Relaxed structures from a DFT study of one Li atom on free-standing monolayer 1H-MoTe2 with one Mo vacancy

They can include metastable forms and reference structures, such as a clean host or a free molecule. Learned potentials proposed many of the starting structures, and made any amorphous part.

A slab (LiMo20Te42, net moment 3 μB), relaxed in r2SCAN+rVV10:
63
Lattice="15.928 3.0653 0 -10.6187 12.2614 0 0 0 18" pbc="T T F"
Te 7.06 2.041 6.436
Te -1.769 5.137 6.404
Te 1.767 5.145 6.405
Te 5.301 5.116 6.439
Te 8.847 5.102 6.44
Te -7.05 8.159 6.406
Te -3.545 8.179 6.439
Te -0.005 8.169 6.437
Te 3.544 8.193 6.435
Te 7.087 8.178 6.441
Te 10.63 8.161 6.436
Te -5.287 11.224 6.403
Te -1.767 11.24 6.437
Te 1.741 11.227 6.404
Te -0.033 14.288 6.404
Te 3.523 2.04 6.453
Te 12.4 5.098 6.455
Te 5.313 11.257 6.452
Te -0.002 2.034 6.566
Te -8.855 11.243 6.565
Te 3.542 14.309 6.563
Mo 8.835 3.045 8.232
Mo 5.299 3.072 8.237
Mo 12.26 3.05 8.247
Mo -1.823 3.177 8.25
Mo 1.819 3.182 8.247
Mo -3.531 6.136 8.232
Mo -0.003 6.118 8.235
Mo 7.078 6.131 8.232
Mo 10.618 6.123 8.238
Mo 3.526 6.154 8.232
Mo -5.324 9.205 8.235
Mo -1.77 9.197 8.229
Mo 1.757 9.201 8.23
Mo 5.315 9.203 8.237
Mo 8.874 9.197 8.233
Mo 3.47 12.159 8.245
Mo 7.152 12.161 8.249
Mo -6.957 12.253 8.247
Mo -3.542 12.25 8.231
Mo 0.009 12.269 8.234
Te 0.002 2.108 9.948
Te -8.796 11.211 9.947
Te 3.482 14.272 9.943
Te 3.536 2.048 10.033
Te 7.063 2.039 10.029
Te 5.302 5.122 10.026
Te 8.841 5.1 10.026
Te 12.387 5.104 10.034
Te -3.54 8.18 10.023
Te -0.007 8.173 10.024
Te 3.539 8.191 10.029
Te 7.09 8.174 10.024
Te 10.63 8.166 10.031
Te -1.768 11.237 10.023
Te 5.311 11.242 10.035
Te -1.776 5.161 10.071
Te 1.775 5.167 10.067
Te -7.035 8.141 10.069
Te -5.265 11.22 10.07
Te 1.727 11.21 10.067
Te -0.056 14.282 10.068
Li 15.918 3.065 11.597

A slab (LiMo20Te42, net moment 3 μB), relaxed in r2SCAN+rVV10:
63
Lattice="15.928 3.0653 0 -10.6187 12.2614 0 0 0 18" pbc="T T F"
Te 7.057 2.044 6.426
Te -1.767 5.147 6.379
Te 5.303 5.119 6.42
Te 8.845 5.102 6.425
Te 12.399 5.096 6.433
Te 1.766 5.151 6.408
Te -7.051 8.167 6.396
Te -3.541 8.175 6.426
Te -0.008 8.18 6.417
Te 3.546 8.194 6.424
Te 7.092 8.181 6.427
Te 10.634 8.17 6.413
Te -5.279 11.214 6.378
Te -1.774 11.245 6.425
Te 1.744 11.236 6.393
Te 5.314 11.26 6.426
Te -0.04 14.284 6.375
Te 3.513 2.03 6.467
Te 0 2.062 6.474
Te -8.858 11.254 6.548
Te 3.55 14.327 6.549
Mo 8.844 3.042 8.216
Mo 12.259 3.031 8.218
Mo 5.309 3.092 8.227
Mo -1.798 3.176 8.208
Mo 1.771 3.17 8.231
Mo -3.526 6.127 8.219
Mo -0.02 6.139 8.219
Mo 7.074 6.13 8.22
Mo 10.616 6.134 8.212
Mo 3.547 6.155 8.224
Mo -5.314 9.207 8.221
Mo -1.771 9.201 8.215
Mo 1.754 9.202 8.216
Mo 5.32 9.213 8.218
Mo 8.881 9.202 8.216
Mo -6.957 12.198 8.231
Mo 3.485 12.176 8.225
Mo 7.137 12.177 8.23
Mo -3.555 12.251 8.22
Mo 0.004 12.278 8.216
Te -0.035 1.915 9.867
Te -8.837 11.221 9.938
Te 3.499 14.284 9.938
Te 3.545 2.017 9.981
Te 7.073 2.043 10.014
Te 5.313 5.127 10.025
Te 8.852 5.103 10.004
Te 12.393 5.101 9.99
Te 1.763 5.197 10.03
Te -7.042 8.155 10.047
Te -3.537 8.172 10.008
Te -0.014 8.191 10.014
Te 3.549 8.207 10.01
Te 7.095 8.183 10.006
Te 10.631 8.166 10.016
Te -1.77 11.244 10.006
Te 1.735 11.227 10.043
Te 5.311 11.25 10.021
Te -1.77 5.134 10.051
Te -5.265 11.203 10.068
Te -0.041 14.284 10.057
Li 1.609 3.026 11.625

A slab (LiMo20Te42, net moment 3 μB), relaxed in r2SCAN+rVV10:
63
Lattice="15.928 3.0653 0 -10.6187 12.2614 0 0 0 18" pbc="T T F"
Te 7.061 2.039 6.348
Te -1.766 5.137 6.314
Te 1.764 5.141 6.318
Te -7.035 8.151 6.303
Te 3.543 8.186 6.35
Te -5.289 11.224 6.316
Te -1.773 11.241 6.349
Te 1.727 11.221 6.302
Te -0.032 14.288 6.317
Te 3.52 2.04 6.362
Te 5.298 5.114 6.354
Te 8.844 5.098 6.35
Te 12.4 5.1 6.363
Te -3.538 8.178 6.351
Te -0.003 8.169 6.353
Te 7.086 8.174 6.353
Te 10.631 8.162 6.35
Te -8.847 11.236 6.438
Te 5.312 11.256 6.374
Te 3.534 14.301 6.436
Te -0.002 2.027 6.473
Mo 8.836 3.043 8.145
Mo 5.301 3.068 8.147
Mo -3.525 6.135 8.144
Mo -0.002 6.115 8.147
Mo 3.518 6.148 8.148
Mo 7.079 6.128 8.146
Mo 10.614 6.12 8.146
Mo -5.32 9.2 8.144
Mo -1.769 9.2 8.143
Mo 1.763 9.206 8.144
Mo 8.869 9.202 8.144
Mo 3.435 12.179 8.137
Mo 7.187 12.179 8.137
Mo -3.546 12.25 8.145
Mo 0.007 12.265 8.143
Mo 12.27 3.048 8.153
Mo -1.812 3.17 8.154
Mo 1.805 3.171 8.154
Mo 5.315 9.184 8.151
Mo -6.968 12.25 8.154
Te -8.849 11.252 9.827
Te 3.538 14.319 9.825
Te 3.532 2.049 9.94
Te 7.063 2.038 9.942
Te -0.002 2.062 9.859
Te 5.3 5.116 9.937
Te 8.844 5.097 9.939
Te 12.389 5.109 9.938
Te -3.537 8.179 9.935
Te -0.004 8.173 9.935
Te 3.535 8.182 9.944
Te 7.094 8.168 9.939
Te 10.63 8.166 9.937
Te -1.771 11.239 9.936
Te 5.312 11.257 9.9
Te -1.77 5.146 9.981
Te 1.764 5.149 9.981
Te -7.035 8.151 9.978
Te -5.275 11.219 9.978
Te 1.727 11.222 9.979
Te -0.044 14.282 9.975
Li 5.305 13.471 11.698

A slab (LiMo20Te42, net moment 1 μB), relaxed in r2SCAN+rVV10:
63
Lattice="15.928 3.0653 0 -10.6187 12.2614 0 0 0 18" pbc="T T F"
Te -1.754 5.136 6.294
Te 1.756 5.137 6.301
Te -7.038 8.168 6.349
Te -5.238 11.218 6.33
Te 1.74 11.236 6.345
Te -0.086 14.282 6.323
Te 3.538 2.016 6.397
Te 7.055 2.038 6.37
Te 5.285 5.118 6.377
Te 8.824 5.106 6.376
Te 12.369 5.082 6.399
Te -3.527 8.165 6.375
Te 0.006 8.156 6.385
Te 3.55 8.191 6.376
Te 7.083 8.191 6.379
Te 10.638 8.168 6.369
Te -1.758 11.23 6.372
Te -8.745 11.255 6.427
Te 5.315 11.294 6.383
Te 3.43 14.33 6.423
Te -0.012 1.818 6.729
Mo 8.817 3.045 8.172
Mo 12.192 3.005 8.178
Mo 5.306 3.073 8.172
Mo -1.866 3.241 8.172
Mo 1.85 3.233 8.174
Mo -3.498 6.116 8.166
Mo 0.002 6.074 8.166
Mo 3.495 6.136 8.169
Mo 7.059 6.139 8.169
Mo 10.589 6.133 8.169
Mo -5.293 9.21 8.17
Mo -1.764 9.19 8.167
Mo 1.772 9.204 8.166
Mo 5.316 9.22 8.171
Mo 8.882 9.203 8.166
Mo -6.902 12.209 8.184
Mo -3.522 12.248 8.173
Mo 3.463 12.232 8.156
Mo 7.16 12.23 8.159
Mo -0.005 12.278 8.169
Te -0.013 1.87 9.643
Te 12.36 5.094 9.944
Te 0.007 8.156 9.947
Te -8.749 11.257 9.925
Te 5.313 11.293 9.929
Te 3.455 14.343 9.895
Te 3.545 2.03 9.953
Te 7.056 2.039 9.974
Te -1.756 5.144 10.041
Te 1.755 5.146 10.037
Te 5.286 5.122 9.96
Te 8.823 5.109 9.962
Te -7.04 8.166 9.98
Te -3.525 8.162 9.959
Te 3.544 8.187 9.959
Te 7.09 8.187 9.956
Te 10.638 8.173 9.962
Te -5.222 11.209 10.021
Te -1.753 11.226 9.967
Te 1.745 11.236 9.981
Te -0.095 14.276 10.023
Li 5.299 13.518 11.706

A slab (LiMo20Te42, net moment 3 μB), relaxed in r2SCAN+rVV10:
63
Lattice="15.928 3.0653 0 -10.6187 12.2614 0 0 0 18" pbc="T T F"
Te 3.524 2.04 7.221
Te 7.061 2.043 7.203
Te -0.002 2.128 7.246
Te 5.301 5.118 7.206
Te 8.843 5.101 7.207
Te 12.397 5.099 7.222
Te -1.769 5.158 7.161
Te 1.77 5.165 7.163
Te -7.033 8.146 7.164
Te -3.538 8.174 7.208
Te -0.002 8.178 7.207
Te 3.544 8.191 7.202
Te 7.088 8.176 7.208
Te 10.628 8.162 7.202
Te -8.776 11.197 7.246
Te -5.27 11.215 7.162
Te -1.774 11.239 7.207
Te 1.725 11.217 7.162
Te 5.312 11.254 7.221
Te -0.051 14.279 7.163
Te 3.464 14.263 7.245
Mo 8.837 3.044 9
Mo 12.255 3.029 9
Mo 5.302 3.074 9
Li 15.925 3.064 9.001
Mo -1.808 3.194 9
Mo 1.803 3.197 9
Mo -3.529 6.13 9
Mo -0.001 6.125 9
Mo 7.077 6.131 9
Mo 10.613 6.125 9
Mo 3.523 6.151 9
Mo -5.317 9.201 9
Mo -1.771 9.197 9
Mo 1.762 9.207 9
Mo 5.315 9.198 9
Mo 8.873 9.2 9
Mo -6.952 12.231 9
Mo 3.447 12.166 9
Mo 7.174 12.165 9
Mo -3.548 12.253 9
Mo 0.003 12.266 9
Te 3.524 2.04 10.779
Te 7.061 2.042 10.797
Te -0.002 2.129 10.755
Te 5.301 5.118 10.793
Te 8.843 5.101 10.793
Te 12.397 5.099 10.778
Te -1.769 5.159 10.839
Te 1.77 5.165 10.836
Te -7.033 8.146 10.837
Te -3.538 8.174 10.792
Te -0.003 8.178 10.793
Te 3.543 8.19 10.797
Te 7.088 8.176 10.793
Te 10.628 8.162 10.798
Te -8.776 11.197 10.755
Te -5.269 11.215 10.838
Te -1.774 11.239 10.792
Te 1.725 11.217 10.838
Te 5.311 11.254 10.78
Te -0.052 14.279 10.837
Te 3.463 14.262 10.756
